Relaxed point defects in CdZn3S4 (Pmn21)

Each is one defect in a periodic cell, named by the atoms that it adds and removes. Nearby atoms may have rearranged, and its site needn't be the most stable one. Unless it was free, the lattice is the bulk crystal's, which may come from another functional.

P in place of one S atom (Cd8PS31Zn24, charge +1), relaxed in r2SCAN+rVV10:
64
Lattice="7.752 6.7057 -6.3527 7.752 -6.7057 -6.3527 -7.752 6.7057 -6.3527" pbc="T T T"
S 7.751 5.633 -16.488
Zn 5.828 4.429 -15.898
Zn 9.695 4.447 -15.858
Cd 3.87 7.901 -15.822
S 7.766 1.264 -13.569
S 2.022 4.437 -13.556
S 5.732 4.396 -13.578
S 2.121 11.108 -13.566
S 9.745 4.457 -13.54
S 3.881 1.06 -13.354
S 11.626 1.243 -13.348
S 3.878 7.841 -13.321
Zn 3.894 5.57 -12.817
Zn 5.799 2.235 -12.718
Zn 1.967 2.276 -12.733
Zn 9.65 2.329 -12.711
Cd 0.009 5.701 -12.686
Zn 1.923 8.965 -12.681
Cd 7.712 5.629 -12.605
Cd 0.364 12.504 -12.561
S 3.851 5.503 -10.513
S 3.888 -1.313 -10.386
S -1.811 2.294 -10.359
S 1.839 2.267 -10.422
S 5.888 2.266 -10.394
S 9.559 2.293 -10.391
S -1.851 9 -10.418
S 1.818 9.012 -10.374
S 11.615 -1.221 -10.239
S 7.781 -1.079 -10.168
S 0.037 5.625 -10.148
S 7.67 5.576 -10.051
Zn 5.663 4.431 -9.61
Zn 1.996 4.454 -9.596
Zn 5.841 -2.262 -9.537
Zn 9.669 -2.297 -9.509
Cd 3.854 1.055 -9.513
Zn 0.02 1.186 -9.481
Zn 7.734 1.173 -9.52
Zn 9.658 4.442 -9.539
Zn -1.887 4.453 -9.515
Cd -3.869 7.771 -9.528
Cd 3.869 7.814 -9.535
Zn -0.01 7.872 -9.545
P 2.616 4.215 -7.349
S 4.861 4.248 -7.33
S 7.743 -5.414 -7.216
S 5.773 -2.284 -7.211
S 0.025 1.283 -7.163
S 7.682 1.39 -7.202
S -1.866 4.443 -7.181
S 3.847 0.884 -6.989
Zn 5.643 2.176 -6.367
Zn -3.755 5.528 -6.351
Zn 5.849 -4.402 -6.313
Zn 3.899 -1.304 -6.304
Zn 2.02 2.19 -6.346
Zn -1.918 2.271 -6.341
Cd 0.203 5.639 -6.324
Zn 3.601 5.922 -6.076
S 3.885 -1.325 -3.985
S -1.829 2.29 -4.024
S 1.835 2.258 -4.024
Zn -0.012 1.142 -3.19

P in place of one S atom (Cd8PS31Zn24, charge +3), relaxed in r2SCAN+rVV10:
64
Lattice="7.752 6.7057 -6.3527 7.752 -6.7057 -6.3527 -7.752 6.7057 -6.3527" pbc="T T T"
S 7.694 5.55 -16.504
Zn 5.755 4.436 -15.859
Zn 9.686 4.5 -15.887
S 5.611 4.448 -13.55
S 9.756 4.439 -13.576
S 2.047 11.157 -13.567
S 7.746 1.329 -13.504
S 3.947 1.065 -13.367
S 11.613 1.114 -13.265
S 3.836 7.783 -13.305
Zn 1.935 1.946 -12.862
S 1.942 4.389 -12.781
Zn 5.788 2.332 -12.68
Zn 9.719 2.316 -12.676
Cd 7.703 5.591 -12.701
Zn 1.964 9.013 -12.717
Cd 0.001 12.308 -12.666
Zn 3.947 5.629 -12.499
P 0.844 4.045 -10.929
S 1.681 2.099 -10.478
S 3.818 -1.158 -10.387
S -1.915 2.174 -10.355
S 5.892 2.379 -10.381
S 9.596 2.366 -10.378
S -1.87 8.994 -10.394
S 1.892 9.026 -10.395
S 11.593 -1.269 -10.334
S 4.144 5.613 -10.222
S 7.813 5.669 -10.189
Zn 9.583 -2.242 -10.101
S 7.684 -0.996 -10.13
Zn 5.695 -2.238 -9.584
Zn 7.749 1.329 -9.559
Cd 11.511 1.061 -9.456
Cd 3.928 1.184 -9.46
Zn 9.691 4.516 -9.528
Cd -3.869 7.792 -9.511
Zn -0.14 1.02 -9.448
Zn -2.369 4.149 -9.415
Zn 5.99 4.491 -9.436
Cd 3.945 7.975 -9.394
Zn 2.278 4.785 -9.313
Zn 0.017 8.452 -9.349
S 7.672 -5.452 -7.245
S 5.616 -2.325 -7.25
Cd 7.685 -1.035 -7.184
S -0.027 1.274 -7.181
S 7.751 1.395 -7.22
S -2.046 4.415 -7.206
S 5.713 4.426 -7.156
S 2.055 4.452 -7.099
S 3.867 1.102 -6.969
Zn 3.828 -1.143 -6.395
Zn -1.973 2.233 -6.371
Zn 1.919 2.211 -6.37
Zn 5.781 2.28 -6.36
Cd -0.04 5.655 -6.39
Zn 5.801 -4.436 -6.319
Zn -3.889 5.545 -6.345
Zn 3.934 5.599 -6.306
S 3.882 -1.244 -4.071
S -1.822 2.366 -4.079
S 1.82 2.247 -4.027
Zn -0.065 1.176 -3.206

P in place of one S atom (Cd8PS31Zn24, charge +2, atomic moments summing to 0.6 μB), loosely relaxed in r2SCAN+rVV10:
64
Lattice="7.752 6.7057 -6.3527 7.752 -6.7057 -6.3527 -7.752 6.7057 -6.3527" pbc="T T T"
S 7.761 5.645 -16.472
Zn 5.859 4.419 -15.889
Zn 9.701 4.445 -15.86
Cd 3.876 7.893 -15.821
S 7.768 1.288 -13.58
S 2.027 4.438 -13.57
S 5.749 4.424 -13.579
S 2.052 11.092 -13.584
S 9.744 4.424 -13.546
S 11.624 1.196 -13.379
S 3.882 1.058 -13.321
S 3.883 7.833 -13.327
Zn 3.894 5.571 -12.833
Zn 1.976 2.293 -12.72
Zn 5.798 2.269 -12.732
Zn 9.666 2.303 -12.69
Cd 0.008 5.664 -12.674
Zn 1.935 8.956 -12.675
Cd 7.744 5.662 -12.641
Cd 0.36 12.52 -12.545
S 3.885 5.51 -10.53
S 3.888 -1.319 -10.397
S -1.809 2.279 -10.369
S 1.857 2.295 -10.391
S 5.908 2.262 -10.404
S 9.571 2.283 -10.384
S -1.844 8.99 -10.404
S 1.818 9.011 -10.372
S 11.636 -1.243 -10.249
S 7.773 -1.072 -10.13
S 0.044 5.614 -10.132
S 7.708 5.601 -10.089
Zn 5.733 4.451 -9.705
Zn -1.9 4.446 -9.56
Zn 9.669 4.442 -9.558
Zn 2.022 4.498 -9.622
Cd 3.882 7.83 -9.575
Zn 0 7.86 -9.558
Zn 5.827 -2.259 -9.511
Zn 9.668 -2.298 -9.52
Cd 3.874 1.04 -9.543
Zn 0.029 1.199 -9.478
Zn 7.747 1.189 -9.496
Cd -3.853 7.765 -9.488
P 2.785 4.131 -7.41
S 4.939 4.173 -7.403
S 7.752 -5.4 -7.207
S 5.743 -2.289 -7.195
S 0.059 1.341 -7.164
S 7.709 1.353 -7.184
S -2 4.388 -7.228
S 3.853 0.895 -7.004
Zn -3.848 5.506 -6.365
Zn 5.844 -4.411 -6.315
Zn 3.868 -1.301 -6.306
Zn 5.695 2.106 -6.332
Zn -1.921 2.246 -6.324
Zn 2.046 2.169 -6.273
Cd -0.26 5.782 -6.212
Zn 3.866 5.893 -6.069
S 3.884 -1.306 -3.996
S -1.808 2.306 -4.017
S 1.856 2.256 -3.993
Zn -0.008 1.149 -3.177

P in place of one S atom (Cd8PS31Zn24, atomic moments summing to 0.6 μB), relaxed in r2SCAN+rVV10:
64
Lattice="7.752 6.7057 -6.3527 7.752 -6.7057 -6.3527 -7.752 6.7057 -6.3527" pbc="T T T"
S 7.754 5.625 -16.521
Zn 5.833 4.449 -15.877
Zn 9.684 4.451 -15.884
Cd 3.877 7.83 -15.858
S 7.751 1.301 -13.552
S 2.043 4.412 -13.557
S 5.713 4.409 -13.556
S 9.795 4.431 -13.559
S 2.049 11.134 -13.55
S 3.885 1.071 -13.344
S 11.644 1.135 -13.331
S 3.878 7.8 -13.332
Zn 1.949 2.243 -12.725
Zn 5.796 2.258 -12.694
Zn 9.697 2.278 -12.711
Zn 3.88 5.549 -12.718
Cd 0.011 5.635 -12.71
Cd 7.747 5.6 -12.672
Zn 1.952 8.972 -12.697
S 3.881 -1.275 -10.37
S -1.824 2.299 -10.372
S 1.831 2.284 -10.415
S 5.908 2.29 -10.371
S 9.579 2.294 -10.384
S 3.877 5.437 -10.404
S -1.833 9.003 -10.385
S 1.838 8.997 -10.376
S 11.635 -1.258 -10.328
S -0.004 5.64 -10.187
S 7.757 -1.074 -10.143
S 7.743 5.617 -10.139
Zn 5.823 -2.258 -9.533
Zn 9.685 -2.271 -9.527
Cd 3.855 1.103 -9.503
Zn 0.013 1.165 -9.519
Zn 7.749 1.172 -9.518
Zn 1.93 4.449 -9.531
Zn 9.681 4.449 -9.527
Zn -1.913 4.461 -9.526
Zn 5.799 4.454 -9.533
Cd -3.87 7.797 -9.52
Cd 3.878 7.793 -9.512
Zn -0.002 7.87 -9.526
S 7.748 -5.443 -7.197
S 5.727 -2.282 -7.208
S -0.007 1.253 -7.192
S 7.749 1.312 -7.195
S -1.983 4.435 -7.192
P 2.096 4.363 -7.246
S 5.613 4.431 -7.2
S 3.883 1.05 -6.973
Zn -1.933 2.26 -6.356
Zn 1.949 2.261 -6.352
Zn 5.784 2.261 -6.357
Zn 5.832 -4.426 -6.343
Zn 3.889 -1.18 -6.336
Zn -3.851 5.545 -6.338
Zn 3.801 5.634 -6.281
Cd 7.718 5.595 -6.346
Cd 0.077 5.652 -6.313
S 3.88 -1.288 -4.008
S -1.836 2.293 -4.03
S 1.832 2.272 -4.01
Zn -0.007 1.162 -3.166

P in place of one S atom (Cd20PS79Zn60, charge -1), relaxed in r2SCAN+rVV10:
160
Lattice="-15.5039 0 0 -7.752 -6.7057 12.7054 -7.752 13.4115 6.3527" pbc="T T T"
S -17.334 2.295 2.274
S -13.674 2.295 2.273
S -9.596 2.276 2.332
S -5.908 2.277 2.332
S -15.504 -1.084 2.504
S -7.752 -1.079 2.554
Cd -11.67 1.112 3.22
Cd -3.835 1.113 3.22
Zn -15.504 1.174 3.23
Zn -7.752 1.166 3.189
Zn -17.439 4.423 3.179
Zn -13.57 4.423 3.178
Zn -9.678 4.438 3.17
Zn -5.827 4.438 3.17
S -17.538 -2.319 5.503
S -13.469 -2.32 5.504
S -9.802 -2.29 5.5
S -5.701 -2.29 5.5
P -15.504 1.287 5.488
S -7.752 1.281 5.51
S -17.583 4.424 5.498
S -13.426 4.424 5.498
S -9.787 4.415 5.499
S -5.718 4.414 5.499
S -15.504 7.964 5.521
S -7.752 7.986 5.503
S -21.211 11.12 5.488
S -17.548 11.117 5.505
S -13.461 11.117 5.505
S -9.797 11.12 5.488
S -19.403 1.089 5.74
S -11.605 1.089 5.739
S -19.386 7.803 5.726
S -11.621 7.802 5.727
Zn -19.351 -1.157 6.341
Zn -11.656 -1.156 6.341
Cd -15.503 -1.005 6.341
Zn -17.389 2.216 6.329
Zn -13.619 2.217 6.328
Cd -15.505 5.549 6.341
Cd -7.752 -1.098 6.352
Zn -9.695 2.251 6.358
Zn -5.81 2.25 6.358
Zn -19.389 5.552 6.352
Zn -11.62 5.552 6.352
Cd -7.752 5.611 6.369
Zn -21.316 8.968 6.357
Zn -17.443 8.955 6.359
Zn -13.564 8.955 6.36
Zn -9.691 8.969 6.357
Zn -19.386 12.248 6.365
Zn -11.623 12.248 6.365
Cd -15.504 12.31 6.375
Cd -7.752 12.32 6.352
S -17.333 -4.423 8.678
S -13.675 -4.423 8.679
S -9.586 -4.414 8.668
S -5.918 -4.416 8.668
S -19.37 -1.282 8.675
S -11.639 -1.282 8.675
S -21.427 2.291 8.686
S -17.347 2.303 8.689
S -13.663 2.303 8.688
S -9.582 2.291 8.686
S -19.385 5.434 8.684
S -11.625 5.433 8.684
S -21.429 9.005 8.678
S -17.338 9.005 8.684
S -13.67 9.004 8.685
S -9.579 9.005 8.678
S -19.389 12.144 8.686
S -11.62 12.145 8.686
S -15.504 -1.103 8.91
S -7.752 -1.078 8.887
S -23.257 5.627 8.903
S -15.506 5.626 8.888
Zn -17.423 -2.258 9.523
Zn -13.585 -2.258 9.523
Zn -21.32 -2.247 9.507
Zn -9.688 -2.246 9.507
Cd -19.368 1.096 9.534
Cd -11.641 1.097 9.533
Zn -15.505 1.155 9.494
Zn -7.752 1.161 9.544
Zn -17.433 4.448 9.524
Zn -13.578 4.448 9.524
Zn -21.328 4.452 9.527
Zn -9.682 4.451 9.527
Cd -19.387 7.811 9.543
Cd -11.62 7.81 9.543
Zn -23.256 7.872 9.542
Zn -15.504 7.863 9.531
Zn -21.347 11.173 9.54
Zn -17.446 11.171 9.53
Zn -13.562 11.17 9.53
Zn -9.661 11.173 9.54
S -7.752 -5.421 11.836
S -21.21 -2.286 11.83
S -9.798 -2.285 11.83
S -15.503 1.271 11.843
S -15.504 -5.43 11.87
S -17.553 -2.301 11.855
S -13.456 -2.301 11.855
S -23.256 1.264 11.87
S -21.211 4.403 11.856
S -17.548 4.409 11.856
S -13.461 4.409 11.855
S -9.797 4.404 11.856
S -23.255 7.967 11.866
S -15.504 7.989 11.858
S -19.371 -5.631 12.061
S -11.637 -5.631 12.062
S -19.383 1.077 12.074
S -11.625 1.078 12.073
S -19.378 7.777 12.076
S -11.629 7.777 12.076
Zn -17.452 -4.452 12.717
Zn -13.556 -4.453 12.717
Zn -21.299 -4.447 12.677
Zn -9.709 -4.446 12.677
Zn -19.381 -1.166 12.71
Zn -11.628 -1.166 12.71
Cd -23.256 -1.121 12.731
Cd -15.504 -1.102 12.698
Zn -25.201 2.245 12.712
Zn -21.311 2.244 12.712
Zn -17.443 2.242 12.691
Zn -13.564 2.242 12.692
Zn -19.378 5.538 12.709
Zn -11.632 5.538 12.709
Cd -23.256 5.595 12.725
Cd -15.504 5.611 12.708
Zn -25.2 8.957 12.705
Zn -21.311 8.956 12.706
Zn -17.456 8.966 12.696
Zn -13.551 8.966 12.697
S -19.375 -1.285 15.032
S -11.634 -1.285 15.032
S -25.087 2.282 15.038
S -21.425 2.282 15.038
S -17.337 2.28 15.021
S -13.672 2.28 15.021
S -27.131 5.417 15.034
S -19.383 5.417 15.034
S -15.505 -1.088 15.239
S -15.505 5.617 15.241
S -23.257 -1.093 15.258
S -23.257 5.619 15.259
Cd -27.135 1.084 15.901
Zn -23.256 1.145 15.902
Cd -19.377 1.084 15.901
Zn -15.504 1.152 15.885
Zn -25.184 4.441 15.884
Zn -21.329 4.44 15.884
Zn -17.434 4.437 15.87
Zn -13.575 4.437 15.87
Cd -27.129 7.798 15.887
Cd -19.382 7.799 15.887
Zn -23.256 7.866 15.899
Zn -15.504 7.864 15.873
